Relaxed point defects in Cu2HgSiTe2S2 (C2)

Each is one defect in a periodic cell, named by the atoms that it adds and removes. Nearby atoms may have rearranged, and its site needn't be the most stable one. Unless it was free, the lattice is the bulk crystal's, which may come from another functional.

Cu in place of one S atom (Cu13Hg6S11Si6Te12, charge -2, atomic moments summing to 0.7 μB), loosely relaxed in r2SCAN:
48
Lattice="3.6 -8.7241 5.2199 3.6 8.7241 5.2199 -5.1102 0 10.4183" pbc="T T T"
Hg 1.015 1.413 2.083
Cu 1.235 -2.938 3.644
Cu 1.467 3.375 3.899
Te -0.481 -1.089 4.328
Hg 3.435 -0.029 5.04
Hg 3.572 5.905 5.239
Te 1.414 1.774 5.886
Te 1.76 -4.201 5.952
Cu -0.34 -0.051 6.689
S 4.138 -1.413 7.202
S 4.166 4.299 7.267
S -2.032 1.334 7.402
Si 2.35 -2.503 7.715
Si 2.339 3.239 7.736
Cu 2.456 -5.865 7.922
S 0.548 -1.448 8.264
S 0.523 4.309 8.282
Cu 4.923 0.017 8.822
Cu -1.315 2.998 8.826
Cu -1.139 -2.928 8.859
Te -2.974 -1.275 9.627
Te 3.196 1.816 9.587
Te 3.061 -3.935 9.658
Hg 1.057 -6.392 10.115
Hg 1.105 5.899 10.347
Hg 1.282 -0.056 10.427
Te -0.873 -4.281 11.049
Te 5.128 -1.155 11.126
Te -0.815 1.744 11.05
Cu -2.232 -0.201 11.782
Cu 3.365 -2.839 12.041
Cu 3.432 3.055 12.018
S 1.454 -1.67 12.545
S 1.597 4.367 12.488
S 3.322 0.979 12.91
Si -0.27 -8.417 13.049
Si -0.239 -2.89 13.03
Si -0.181 3.245 12.986
Si 5.429 0.648 13.105
S -2.022 -1.688 13.442
S -1.936 4.431 13.387
Cu 1.879 -0.14 14.202
Te 0.308 -4.364 14.936
Te 0.408 1.79 14.962
Te 2.555 -1.233 16.362
Cu 0.704 -2.904 17
Cu 0.891 2.934 17.27
S 1.609 1.397 18.81

Cu in place of one Te atom (Cu13Hg6S12Si6Te11, charge +1), relaxed in r2SCAN:
48
Lattice="3.6 -8.7241 5.2199 3.6 8.7241 5.2199 -5.1102 0 10.4183" pbc="T T T"
S 0.437 1.308 2.06
Cu 1.279 2.792 3.585
Cu 1.306 -2.944 3.667
Te -0.472 -1.254 4.486
Hg 3.541 -5.787 5.152
Hg 3.494 -0.017 5.197
Te 1.387 1.752 5.916
Te 1.505 -4.125 6.018
Cu -0.254 -0.092 6.83
S 4.109 -1.55 7.313
S -2 1.343 7.32
S 4.16 4.285 7.304
Si 2.239 -8.517 7.826
Si 2.334 3.217 7.785
Si 2.418 -2.75 7.983
S 0.505 4.272 8.305
S 0.574 -1.616 8.362
Cu 4.877 0.001 8.791
Cu -1.226 -2.979 8.888
Cu -1.276 2.883 8.865
Cu 3.375 -3.952 9.712
Te -2.995 -1.249 9.685
Te 3.122 1.72 9.668
Hg 0.995 0.033 10.347
Hg 1.531 -5.622 10.37
Hg 1.047 5.787 10.486
Te -0.876 -4.218 11.118
Te 5.045 -1.263 11.07
Te -1.092 1.693 11.163
Cu -2.855 -0.022 11.973
Cu 3.33 2.879 12.02
Cu 3.333 -2.861 12.142
S 1.541 -1.513 12.49
S 1.518 4.243 12.559
Si -0.215 -8.458 13.026
Si -0.234 -2.651 13.017
Si -0.297 3.164 13.054
S -2.051 -1.578 13.487
S 4.117 1.377 13.584
S -2.131 4.27 13.565
Cu 2.333 -0.004 14.072
Te 0.587 -4.116 14.914
Te 0.525 1.663 14.919
Hg -1.483 5.822 15.653
Te 2.543 -1.226 16.37
Cu 0.776 -2.92 17.222
Cu 0.842 2.899 17.165
S 1.572 1.353 18.739

Cu in place of one Te atom (Cu13Hg6S12Si6Te11, charge -1), loosely relaxed in r2SCAN:
48
Lattice="3.6 -8.7241 5.2199 3.6 8.7241 5.2199 -5.1102 0 10.4183" pbc="T T T"
S 0.411 1.294 1.992
Cu 1.35 2.76 3.481
Cu 1.298 -2.931 3.649
Te -0.455 -1.199 4.44
Hg 3.527 -5.793 5.137
Hg 3.446 0.141 5.182
Te 1.357 1.855 5.876
Te 1.521 -4.103 5.961
Cu -0.191 -0.086 6.811
S 4.14 -1.427 7.137
S 4.147 4.27 7.317
S -1.995 1.266 7.376
Si 2.319 3.224 7.821
Si 2.572 -2.732 7.898
S 0.633 -1.641 8.283
S 0.583 4.308 8.489
Cu 4.867 -0.006 8.766
Cu -1.168 -2.96 8.887
Cu -1.261 2.9 8.853
Cu 3.417 -3.728 9.701
Te -3.012 -1.298 9.687
Te 3.118 1.683 9.655
Hg 1.004 -0.074 10.307
Hg 1.143 5.847 10.59
Te 4.995 -1.363 11.03
Te -1.054 1.665 11.15
Hg 1.892 -5.062 11.156
Te -0.964 -4.181 11.159
Cu -2.863 -0.02 11.955
Cu 3.383 2.86 11.977
Cu 3.291 -2.99 12.108
S 1.528 -1.527 12.519
S 1.584 4.226 12.573
Si -0.205 -8.488 13.042
Si -0.289 -2.618 13.005
Si 5.787 0.21 12.996
Si -0.253 3.163 13.026
S -2.069 -1.517 13.523
S 4.124 1.377 13.548
S -2.105 4.263 13.467
Cu 2.357 0.011 14.018
Te 0.568 -4.107 14.896
Te 0.551 1.693 14.907
Hg -1.502 5.765 15.623
Te 2.582 -1.197 16.334
Cu 0.774 -2.861 17.162
Cu 0.823 2.891 17.198
S 1.581 1.324 18.742

Cu in place of one Te atom (Cu13Hg6S12Si6Te11, charge -3), loosely relaxed in r2SCAN:
48
Lattice="3.6 -8.7241 5.2199 3.6 8.7241 5.2199 -5.1102 0 10.4183" pbc="T T T"
S 0.633 1.582 2.235
Cu 1.23 -2.86 3.604
Cu 1.582 3.001 3.647
Te -0.504 -1.108 4.315
Hg 3.456 0.152 5.159
Hg 3.547 -5.89 5.322
Hg 3.616 5.927 5.431
Te 1.483 -4.109 5.842
Te 1.378 1.855 5.911
Cu -0.262 -0.092 6.712
S 4.06 -1.488 7.044
S -2.043 1.285 7.364
S 4.155 4.197 7.354
Si 2.497 -2.829 7.832
Si 2.326 3.153 7.884
S 0.596 -1.633 8.221
S 0.553 4.221 8.504
Cu 4.835 -0.142 8.742
Cu -1.202 -2.898 8.923
Cu -1.301 2.86 8.874
Cu 3.426 -3.717 9.658
Te 3.169 1.618 9.733
Te -3.009 -1.198 9.767
Hg 1.064 -0.181 10.302
Hg 1.203 5.892 10.504
Hg 1.771 -5.239 10.724
Te 4.69 -1.827 10.748
Te -1.027 -4.168 11.188
Te -0.937 1.678 11.159
Cu -2.817 0.151 12.042
Cu 3.081 -3.266 12.131
Cu 3.409 2.891 12.06
S 1.534 -1.582 12.582
S 1.632 4.296 12.574
Si 5.805 0.398 12.705
Si -0.309 -2.637 13.035
Si -0.178 3.224 13.025
Si -0.229 -8.486 13.061
S -2.077 -1.494 13.51
S -1.904 4.418 13.504
S 4.163 1.508 13.673
Cu 2.443 0.042 14.02
Te 0.528 -4.15 14.912
Te 0.588 1.701 14.9
Te 2.584 -1.198 16.348
Cu 0.768 -2.857 17.155
Cu 0.847 2.821 17.249
S 1.543 1.274 18.805

Cu in place of one Te atom (Cu13Hg6S12Si6Te11, charge -2, atomic moments summing to 0.6 μB), loosely relaxed in r2SCAN:
48
Lattice="3.6 -8.7241 5.2199 3.6 8.7241 5.2199 -5.1102 0 10.4183" pbc="T T T"
S 0.511 1.443 2.123
Cu 1.458 2.898 3.579
Cu 1.274 -2.921 3.654
Te -0.466 -1.166 4.408
Hg 3.541 -5.845 5.22
Hg 3.451 0.137 5.15
Hg 3.611 5.83 5.29
Te 1.506 -4.114 5.927
Te 1.366 1.838 5.897
Cu -0.246 -0.078 6.785
S 4.098 -1.454 7.078
S 4.144 4.242 7.335
S -2.03 1.301 7.362
Si 2.211 -8.456 7.672
Si 2.323 3.187 7.846
Si 2.546 -2.775 7.88
S 0.622 -1.627 8.257
S 0.561 4.261 8.492
Cu 4.856 -0.08 8.746
Cu -1.178 -2.923 8.897
Cu -1.282 2.884 8.868
Cu 3.476 -3.623 9.725
Te -3.01 -1.253 9.723
Te 3.15 1.649 9.685
Hg 1.037 -0.116 10.309
Hg 1.163 5.854 10.546
Hg 1.863 -5.134 10.885
Te 4.817 -1.619 10.87
Te -0.99 -4.178 11.163
Te -1 1.668 11.157
Cu -2.855 0.065 12
Cu 3.39 2.872 12
Cu 3.177 -3.11 12.155
S 1.513 -1.551 12.559
S 1.607 4.258 12.576
Si -0.31 -2.639 13.014
Si -0.214 3.187 13.026
Si -0.214 -8.481 13.053
S -2.084 -1.517 13.514
S -2.005 4.337 13.478
S 4.142 1.421 13.578
Cu 2.405 0.014 14.019
Te 0.552 -4.125 14.903
Te 0.575 1.688 14.9
Te 2.583 -1.198 16.344
Cu 0.771 -2.857 17.158
Cu 0.825 2.868 17.21
S 1.558 1.304 18.758

Cu in place of one Hg atom (Cu13Hg5S12Si6Te12, charge -1), relaxed in r2SCAN:
48
Lattice="3.6 -8.7241 5.2199 3.6 8.7241 5.2199 -5.1102 0 10.4183" pbc="T T T"
S 0.488 1.461 1.937
Cu 1.286 2.888 3.567
Cu 1.327 -2.984 3.688
Te -0.417 -1.2 4.45
Cu 3.601 -5.99 5.22
Te 1.693 -4.267 5.898
Te 1.5 1.704 5.914
Cu -0.245 -0.023 6.777
S 4.142 -1.548 7.329
S -2.03 1.357 7.33
S 4.111 4.261 7.326
Si 2.366 -8.409 7.773
Si 2.337 -2.685 7.756
Si 2.303 3.178 7.823
S 0.542 -1.581 8.286
S 0.505 4.273 8.34
Cu -1.242 -2.939 8.854
Cu 4.932 0.016 8.864
Cu -1.308 2.927 8.878
Te 3.145 -4.123 9.693
Te -2.996 -1.214 9.699
Te 3.12 1.683 9.7
Hg 1.053 -5.838 10.425
Hg 1.051 -0.068 10.426
Hg 1.051 5.864 10.427
Te -1.043 -4.13 11.164
Te 5.095 -1.222 11.16
Te -1.017 1.676 11.16
Cu 3.336 -2.942 12.006
Cu -2.836 0.015 11.999
Cu 3.4 2.919 11.988
S 1.593 4.277 12.52
S 1.557 -1.578 12.571
Si -0.203 3.178 13.032
Si -0.264 -8.408 13.08
Si -0.236 -2.684 13.096
S -2.04 -1.548 13.53
S 4.131 1.351 13.53
S -2.009 4.262 13.532
Cu 2.342 -0.024 14.084
Te 0.6 1.707 14.942
Te 0.396 -4.265 14.957
Hg -1.503 -0.024 15.636
Hg -1.503 5.81 15.635
Te 2.52 -1.205 16.411
Cu 0.768 -2.989 17.167
Cu 0.813 2.883 17.293
S 1.612 1.457 18.923

Cu in place of one Si atom (Cu13Hg6S12Si5Te12, charge -3), loosely relaxed in r2SCAN:
48
Lattice="3.6 -8.7241 5.2199 3.6 8.7241 5.2199 -5.1102 0 10.4183" pbc="T T T"
S 0.705 1.327 2.191
Cu 1.333 2.916 3.65
Cu 1.264 -2.915 3.718
Te -0.449 -1.186 4.472
Hg 3.493 -0.052 5.224
Hg 3.471 5.884 5.186
Hg 3.742 -5.98 5.483
Te 1.573 -4.193 5.942
Te 1.461 1.713 5.972
Cu -0.282 -0.079 6.757
S 4.105 -1.559 7.321
S -2.044 1.381 7.287
S 4.128 4.3 7.332
Cu 2.325 -8.364 7.816
Si 2.324 -2.687 7.824
Si 2.327 3.217 7.822
S 0.544 -1.559 8.33
S 0.525 4.297 8.322
Cu -1.249 2.899 8.834
Cu -1.255 -2.917 8.862
Cu 4.923 -0.076 8.893
Te 3.074 -4.183 9.713
Te -3.001 -1.208 9.688
Te 3.187 1.718 9.677
Hg 0.905 -5.97 10.152
Hg 1.159 -0.047 10.421
Hg 1.195 5.884 10.457
Te -0.951 1.681 11.122
Te -1.033 -4.141 11.154
Te 5.093 -1.192 11.173
Cu 3.38 -2.917 11.941
Cu -2.717 -0.031 11.999
Cu 3.311 2.914 12.004
S 1.568 -1.579 12.543
S 1.548 4.28 12.559
Si -0.228 -8.434 13.032
Si -0.228 -2.664 13.032
Si -0.23 3.18 13.034
S -2.028 -1.585 13.525
S 3.949 1.321 13.454
S -2.012 4.277 13.514
Cu 2.259 -0.03 14.073
Te 0.568 -4.136 14.915
Te 0.494 1.684 14.947
Te 2.552 -1.217 16.378
Cu 0.795 -2.919 17.209
Cu 0.784 2.892 17.237
S 1.583 1.375 18.78

Cu in place of one Si atom (Cu13Hg6S12Si5Te12, charge -2, atomic moments summing to 0.8 μB), loosely relaxed in r2SCAN:
48
Lattice="3.6 -8.7241 5.2199 3.6 8.7241 5.2199 -5.1102 0 10.4183" pbc="T T T"
S 0.711 1.303 2.164
Cu 1.336 2.885 3.646
Cu 1.269 -2.936 3.71
Te -0.413 -1.172 4.497
Hg 3.495 -0.039 5.21
Hg 3.482 5.915 5.172
Hg 3.726 -5.971 5.454
Te 1.546 -4.182 5.96
Te 1.46 1.713 5.981
Cu -0.285 -0.069 6.786
S 4.107 -1.551 7.301
S -2.049 1.385 7.286
S 4.123 4.307 7.315
Cu 2.329 -8.345 7.819
Si 2.325 -2.657 7.824
Si 2.325 3.225 7.824
S 0.542 -1.552 8.348
S 0.529 4.31 8.339
Cu -1.246 2.908 8.829
Cu -1.253 -2.925 8.853
Cu 4.927 -0.064 8.864
Te 3.096 -4.175 9.691
Te -2.997 -1.218 9.69
Te 3.193 1.719 9.672
Hg 0.919 -5.961 10.182
Hg 1.156 -0.039 10.436
Hg 1.171 5.92 10.466
Te -1.033 -4.148 11.144
Te 5.079 -1.182 11.148
Te -0.958 1.686 11.12
Cu 3.381 -2.934 11.941
Cu -2.699 -0.039 11.993
Cu 3.314 2.883 12.017
S 1.566 -1.595 12.545
S 1.558 4.274 12.543
Si -0.227 -8.438 13.034
Si -0.228 -2.685 13.033
Si -0.229 3.178 13.032
S -2.024 -1.598 13.523
S 3.945 1.29 13.489
S -2.018 4.269 13.523
Cu 2.237 -0.04 14.079
Te 0.565 -4.149 14.926
Te 0.492 1.683 14.947
Te 2.538 -1.22 16.382
Cu 0.79 -2.93 17.215
Cu 0.781 2.901 17.237
S 1.588 1.379 18.778

Hg in place of one S atom (Cu12Hg7S11Si6Te12, charge +2), loosely relaxed in r2SCAN:
48
Lattice="3.6 -8.7241 5.2199 3.6 8.7241 5.2199 -5.1102 0 10.4183" pbc="T T T"
Hg 0.729 1.542 2.133
Cu 1.243 -2.93 3.659
Cu 1.571 3.303 4.032
Te -0.488 -1.189 4.443
Hg 3.553 -0.006 5.251
Hg 3.594 5.851 5.369
Te 1.419 -4.13 5.964
Te 1.454 1.686 5.96
Cu -0.331 -0.035 6.761
S 4.092 -1.553 7.305
S -2.058 1.377 7.332
S 4.106 4.248 7.351
Si 2.289 -2.62 7.812
Si 2.289 3.184 7.844
S 0.478 -1.536 8.299
S 0.511 4.3 8.358
Cu -1.27 2.943 8.812
Cu -1.265 -2.925 8.853
Cu 4.815 -0.049 8.859
Te 3.039 -4.152 9.694
Te -3.048 -1.235 9.689
Te 3.09 1.675 9.707
Hg 0.998 -0.023 10.417
Hg 0.944 -5.877 10.459
Hg 1.052 5.795 10.498
Te 4.988 -1.271 11.131
Te -1.078 1.778 11.137
Te -1.096 -4.123 11.152
Cu -2.358 -0.206 11.887
Cu 3.252 -3.001 12.019
Cu 3.297 2.839 11.997
S 1.535 -1.536 12.52
S 1.581 4.26 12.55
Si -0.257 -8.441 13.04
Si -0.241 -2.655 13.028
Si 5.701 0.193 13.036
Si -0.237 3.222 13.067
S -1.945 4.463 13.502
S -2.042 -1.59 13.592
S 3.985 1.354 13.567
Cu 2.216 -0.012 14.071
Te 0.597 -4.099 14.919
Te 0.515 1.704 14.936
Hg -1.668 -5.627 15.299
Te 2.56 -1.18 16.348
Cu 0.787 -2.84 17.15
Cu 0.776 2.88 17.231
S 1.492 1.309 18.743

Hg in place of one S atom (Cu12Hg7S11Si6Te12, charge -2), loosely relaxed in r2SCAN:
48
Lattice="3.6 -8.7241 5.2199 3.6 8.7241 5.2199 -5.1102 0 10.4183" pbc="T T T"
Hg 1.346 1.337 2.726
Cu 1.279 -2.889 3.725
Cu 1.658 3.474 4.193
Te -0.54 -1.159 4.385
Hg 3.502 -0.09 5.225
Hg 3.552 5.895 5.366
Hg 3.533 -6.62 5.571
Te 1.604 -4.153 5.94
Te 1.505 1.76 6.062
Cu -0.324 -0.036 6.688
S 4.081 -1.59 7.318
S -2.092 1.35 7.268
S 4.098 4.32 7.385
Si 2.244 -8.15 7.707
Si 2.252 -2.652 7.774
Si 2.301 3.23 7.931
S 0.495 -1.487 8.288
S 0.472 4.292 8.353
Cu -1.263 -2.871 8.832
Cu 4.897 -0.096 8.823
Cu -1.379 2.969 8.777
Te -3.068 -1.208 9.626
Te 3.015 -4.146 9.72
Te 3.247 1.728 9.724
Hg 0.918 -5.977 10.292
Hg 1.183 -0.056 10.398
Hg 1.166 5.809 10.47
Te -0.866 1.771 11.018
Te -1.053 -4.13 11.089
Te 5.003 -1.203 11.156
Cu -2.179 -0.219 11.777
Cu 3.318 -2.956 11.999
Cu 3.366 2.955 12.007
S 1.536 -1.599 12.522
S 1.594 4.269 12.565
Si -0.32 -8.474 12.9
Si -0.213 3.209 13.001
Si -0.202 -2.755 13.051
S -1.986 -1.625 13.495
S 3.829 1.311 13.516
S -1.888 4.486 13.455
Cu 2.137 -0.079 14.091
Te 0.324 -4.304 14.897
Te 0.431 1.697 14.91
Te 2.53 -1.316 16.284
Cu 0.706 -2.964 17.036
Cu 0.729 2.974 17.148
S 1.475 1.288 18.505

Hg in place of one S atom (Cu12Hg7S11Si6Te12, charge +1, atomic moments summing to 0.6 μB), loosely relaxed in r2SCAN:
48
Lattice="3.6 -8.7241 5.2199 3.6 8.7241 5.2199 -5.1102 0 10.4183" pbc="T T T"
Hg 0.746 1.617 2.145
Cu 1.244 -2.932 3.658
Cu 1.577 3.33 4.036
Te -0.52 -1.234 4.471
Hg 3.53 -0.026 5.253
Hg 3.575 5.89 5.377
Te 1.449 -4.152 5.946
Te 1.447 1.692 5.951
Cu -0.336 -0.042 6.756
S 4.074 -1.56 7.318
S -2.064 1.38 7.318
S 4.109 4.253 7.338
Si 2.276 -2.645 7.81
Si 2.289 3.194 7.833
S 0.475 -1.544 8.296
S 0.512 4.299 8.348
Cu -1.273 2.938 8.799
Cu -1.277 -2.923 8.858
Cu 4.83 -0.057 8.865
Te 3.022 -4.161 9.706
Te -3.048 -1.221 9.682
Te 3.118 1.695 9.69
Hg 0.921 -5.913 10.392
Hg 1.013 -0.002 10.386
Hg 1.047 5.782 10.53
Te -1.092 -4.131 11.144
Te -1.037 1.789 11.128
Te 4.974 -1.254 11.153
Cu -2.35 -0.179 11.876
Cu 3.235 -2.982 12.024
Cu 3.31 2.832 12.002
S 1.51 -1.52 12.491
S 1.593 4.241 12.568
Si -0.264 -8.432 13.032
Si -0.248 -2.644 13.011
Si 5.753 0.226 13.055
Si -0.232 3.217 13.073
S -1.918 4.478 13.514
S -2.056 -1.583 13.568
S 3.948 1.309 13.565
Cu 2.188 -0.044 14.079
Te 0.61 -4.068 14.894
Te 0.491 1.686 14.941
Hg -1.566 -5.697 15.417
Te 2.542 -1.189 16.359
Cu 0.763 -2.852 17.164
Cu 0.775 2.877 17.219
S 1.499 1.327 18.743

Hg in place of one S atom (Cu12Hg7S11Si6Te12, charge -1, atomic moments summing to 0.6 μB), loosely relaxed in r2SCAN:
48
Lattice="3.6 -8.7241 5.2199 3.6 8.7241 5.2199 -5.1102 0 10.4183" pbc="T T T"
Hg 1.41 1.337 2.669
Cu 1.27 -2.841 3.598
Cu 1.653 3.462 4.178
Te -0.502 -1.071 4.287
Hg 3.531 -0.053 5.215
Hg 3.558 5.85 5.371
Hg 3.237 -6.445 5.752
Te 1.476 -4.028 5.883
Te 1.515 1.756 6.058
Cu -0.312 -0.041 6.676
S 4.089 -1.582 7.29
S -2.075 1.336 7.285
S 4.11 4.272 7.374
Si 2.203 -8.231 7.535
Si 2.257 -2.626 7.769
Si 2.296 3.217 7.939
S 0.5 -1.475 8.297
S 0.488 4.299 8.395
Cu -1.247 -2.874 8.836
Cu 4.891 -0.082 8.804
Cu -1.37 2.969 8.79
Te 3.001 -4.171 9.674
Te -3.067 -1.227 9.65
Te 3.194 1.685 9.722
Hg 0.922 -6.002 10.327
Hg 1.159 -0.114 10.476
Hg 1.184 5.914 10.454
Te -0.85 1.784 11.035
Te -1.049 -4.165 11.096
Te 4.956 -1.285 11.091
Cu -2.098 -0.254 11.753
Cu 3.299 -3.039 11.998
Cu 3.329 2.964 11.957
S 1.589 4.309 12.541
S 1.557 -1.669 12.59
Si -0.309 -8.462 12.965
Si -0.196 3.228 13.017
Si -0.205 -2.818 13.083
S -1.95 -1.627 13.504
S 3.894 1.338 13.455
S -1.888 4.484 13.457
Cu 2.19 -0.052 14.067
Te 0.485 1.704 14.912
Te 0.291 -4.377 14.953
Te 2.531 -1.257 16.307
Cu 0.727 -2.947 17.024
Cu 0.764 2.903 17.203
S 1.516 1.324 18.676

Hg in place of one Te atom (Cu12Hg7S12Si6Te11, charge +2), loosely relaxed in r2SCAN:
48
Lattice="3.6 -8.7241 5.2199 3.6 8.7241 5.2199 -5.1102 0 10.4183" pbc="T T T"
S 0.495 1.364 2.049
Cu 1.311 -2.912 3.627
Cu 1.445 2.726 3.579
Te -0.445 -1.208 4.482
Te 1.427 1.75 5.934
Te 1.505 -4.118 5.956
Cu -0.252 -0.056 6.801
S 4.144 -1.51 7.291
S 4.19 4.291 7.298
S -1.979 1.332 7.405
Si 2.347 -2.568 7.745
Si 2.321 -8.487 7.805
Si 2.373 3.228 7.797
S 0.558 4.291 8.322
S 0.573 -1.526 8.359
Cu -1.23 -2.882 8.837
Cu 4.908 0.018 8.795
Cu -1.205 2.911 8.883
Hg 3.171 -4.126 9.723
Te -2.987 -1.207 9.718
Te 3.174 1.733 9.676
Hg 1.061 0.091 10.421
Hg 0.983 -6.046 10.526
Hg 1.058 5.833 10.468
Te -0.916 -4.107 11.099
Te 5.105 -1.219 11.085
Te -1.07 1.714 11.168
Cu -2.815 0.001 12.012
Cu 3.323 2.903 12.004
Cu 3.427 -2.777 12.235
S 1.595 -1.494 12.499
S 1.565 4.297 12.543
Si -0.18 -2.622 13.041
Si -0.237 3.205 13.042
Si -0.229 -8.468 13.058
S -2.017 -1.571 13.505
S 4.147 1.379 13.531
S -2.068 4.292 13.563
Cu 2.374 0.007 14.078
Te 0.623 -4.111 14.913
Te 0.592 1.704 14.908
Hg -1.56 0.063 15.542
Hg -1.504 -5.77 15.556
Hg -1.46 5.827 15.654
Te 2.565 -1.207 16.377
Cu 0.796 -2.913 17.218
Cu 0.875 2.926 17.161
S 1.588 1.385 18.741

Hg in place of one Te atom (Cu12Hg7S12Si6Te11, charge -2), relaxed in r2SCAN:
48
Lattice="3.6 -8.7241 5.2199 3.6 8.7241 5.2199 -5.1102 0 10.4183" pbc="T T T"
S 0.485 1.389 2.062
Cu 1.256 -2.886 3.586
Cu 1.622 2.63 3.558
Te -0.483 -1.154 4.45
Hg 3.508 0.067 5.213
Hg 3.059 5.435 5.166
Te 1.493 -4.121 5.851
Te 1.369 1.729 5.955
Cu -0.312 -0.11 6.812
S 4.085 -1.504 7.213
S 4.103 4.265 7.328
S -2.09 1.201 7.412
Si 2.189 -8.259 7.91
Si 2.42 -2.81 7.856
Si 2.305 3.189 7.86
S 0.508 -1.698 8.236
S 0.545 4.291 8.454
Cu 4.859 -0.081 8.835
Cu -1.29 2.877 8.814
Cu -1.335 -2.949 8.863
Hg 3.958 -3.834 9.715
Te -3.306 -1.489 9.74
Te 3.106 1.636 9.689
Hg 1.021 -0.179 10.229
Hg 1.096 5.863 10.531
Te -1.028 1.513 11.021
Hg 1.829 -5.014 11.115
Te -1.036 -4.14 11.153
Te 5.037 -1.064 11.297
Cu -2.922 -0.081 11.88
Cu 3.418 2.842 11.998
Cu 3.315 -2.832 12.252
S 1.615 4.196 12.482
S 1.5 -1.48 12.556
Si -0.159 3.035 12.847
Si -0.313 -2.609 12.99
Si -0.262 -8.577 13.104
S -1.952 4.117 13.188
S -2.078 -1.492 13.523
S 4.148 1.628 13.777
Cu 2.421 0.11 14.051
Te 0.54 -4.127 14.847
Te 0.554 1.706 14.882
Hg -1.564 -5.839 15.558
Te 2.541 -1.216 16.325
Cu 0.729 -2.883 17.099
Cu 0.8 2.892 17.217
S 1.533 1.295 18.738

Hg in place of one Te atom (Cu12Hg7S12Si6Te11, charge +1, atomic moments summing to 0.7 μB), relaxed in r2SCAN:
48
Lattice="3.6 -8.7241 5.2199 3.6 8.7241 5.2199 -5.1102 0 10.4183" pbc="T T T"
S 0.481 1.36 2.043
Cu 1.45 2.727 3.571
Cu 1.326 -2.921 3.652
Te -0.444 -1.21 4.466
Te 1.444 1.76 5.923
Te 1.519 -4.101 5.975
Cu -0.244 -0.033 6.772
S 4.176 -1.457 7.236
S 4.175 4.295 7.313
S -1.989 1.302 7.433
Si 2.293 -8.478 7.802
Si 2.419 -2.563 7.792
Si 2.368 3.216 7.803
S 0.567 -1.531 8.304
S 0.553 4.273 8.345
Cu 4.897 0.031 8.8
Cu -1.222 -2.898 8.854
Cu -1.226 2.906 8.887
Te -2.999 -1.229 9.721
Te 3.164 1.734 9.689
Hg 3.099 -4.086 9.76
Hg 1.033 0.045 10.354
Hg 1.074 5.83 10.467
Hg 1.176 -5.946 10.562
Te -0.936 -4.141 11.113
Te 5.09 -1.239 11.082
Te -1.059 1.705 11.171
Cu -2.823 0.006 12.004
Cu 3.352 2.899 12.01
Cu 3.412 -2.795 12.256
S 1.574 -1.505 12.489
S 1.573 4.293 12.539
Si -0.209 -2.629 13.015
Si -0.232 3.202 13.034
Si -0.229 -8.476 13.062
S -2.023 -1.557 13.504
S 4.132 1.374 13.55
S -2.068 4.287 13.543
Cu 2.354 0.002 14.056
Te 0.621 -4.098 14.9
Te 0.591 1.711 14.907
Hg -1.527 -5.759 15.563
Hg -1.552 0.063 15.556
Hg -1.466 5.808 15.654
Te 2.566 -1.201 16.367
Cu 0.801 -2.908 17.211
Cu 0.845 2.917 17.176
S 1.589 1.38 18.744

Hg in place of one Te atom (Cu12Hg7S12Si6Te11, charge -1, atomic moments summing to 0.6 μB), loosely relaxed in r2SCAN:
48
Lattice="3.6 -8.7241 5.2199 3.6 8.7241 5.2199 -5.1102 0 10.4183" pbc="T T T"
S 0.445 1.346 2.022
Cu 1.488 2.671 3.541
Cu 1.269 -2.917 3.567
Te -0.468 -1.196 4.423
Hg 3.534 -5.821 5.137
Hg 3.496 0.135 5.182
Hg 3.525 5.716 5.194
Te 1.47 -4.124 5.847
Te 1.359 1.757 5.927
Cu -0.298 -0.09 6.773
S 4.088 -1.473 7.156
S 4.102 4.235 7.296
S -2.057 1.231 7.419
Si 2.202 -8.44 7.795
Si 2.401 -2.711 7.763
Si 2.295 3.181 7.834
S 0.529 -1.622 8.241
S 0.565 4.283 8.481
Cu 4.864 -0.08 8.798
Cu -1.228 -2.968 8.861
Cu -1.287 2.897 8.867
Hg 3.589 -3.957 9.624
Te -3.077 -1.344 9.714
Te 3.122 1.627 9.657
Hg 1.004 -0.107 10.302
Hg 1.117 5.843 10.564
Te 5.019 -1.309 11.119
Te -1.051 1.631 11.13
Te -1.078 -4.126 11.175
Hg 1.712 -5.073 11.298
Cu -2.883 -0.022 11.952
Cu 3.388 2.829 11.96
Cu 3.279 -2.974 12.16
S 1.514 -1.521 12.533
S 1.617 4.208 12.536
Si -0.313 -2.606 13.012
Si -0.199 3.133 12.99
Si -0.253 -8.534 13.07
S -2.034 4.219 13.448
S -2.081 -1.493 13.537
S 4.134 1.439 13.595
Cu 2.395 0.012 14.035
Te 0.535 -4.116 14.897
Te 0.594 1.691 14.899
Te 2.544 -1.236 16.353
Cu 0.731 -2.905 17.183
Cu 0.787 2.861 17.212
S 1.543 1.299 18.745

Si in place of one S atom (Cu12Hg6S11Si7Te12, charge -2), loosely relaxed in r2SCAN:
48
Lattice="3.6 -8.7241 5.2199 3.6 8.7241 5.2199 -5.1102 0 10.4183" pbc="T T T"
Si 0.773 1.313 2.302
Cu 1.299 -2.946 3.657
Cu 1.343 3.025 3.657
Te -0.503 -1.26 4.472
Hg 3.517 -0.037 5.188
Hg 3.621 5.915 5.266
Hg 3.711 -6.163 5.539
Te 1.557 -4.116 5.946
Te 1.512 1.767 5.924
Cu -0.229 -0.008 6.714
S 4.104 -1.541 7.325
S -2.033 1.37 7.273
S 4.112 4.283 7.324
Si 2.343 -8.38 7.825
Si 2.3 -2.636 7.81
Si 2.321 3.179 7.849
S 0.526 -1.5 8.314
S 0.503 4.25 8.341
Cu -1.248 -2.916 8.79
Cu 4.927 -0.044 8.867
Cu -1.292 2.88 8.866
Te -2.98 -1.203 9.627
Te 3.11 -4.085 9.74
Te 3.205 1.714 9.712
Hg 1.022 -5.873 10.313
Hg 1.088 0.03 10.411
Hg 1.051 5.799 10.448
Te -1.04 -4.125 11.111
Te -1.032 1.664 11.149
Te 5.076 -1.226 11.185
Cu 3.338 -2.917 12.04
Cu -2.791 -0.152 11.983
Cu 3.403 2.901 12.026
S 1.548 -1.544 12.516
S 1.581 4.234 12.519
Si -0.251 -8.437 12.973
Si -0.203 -2.692 13.043
Si -0.247 3.193 13.015
S -2 -1.614 13.527
S 4.016 1.301 13.545
S -1.973 4.364 13.555
Cu 2.236 -0.038 14.079
Te 0.516 -4.171 14.904
Te 0.511 1.699 14.913
Te 2.52 -1.248 16.347
Cu 0.746 -2.95 17.19
Cu 0.778 2.914 17.194
S 1.561 1.352 18.676
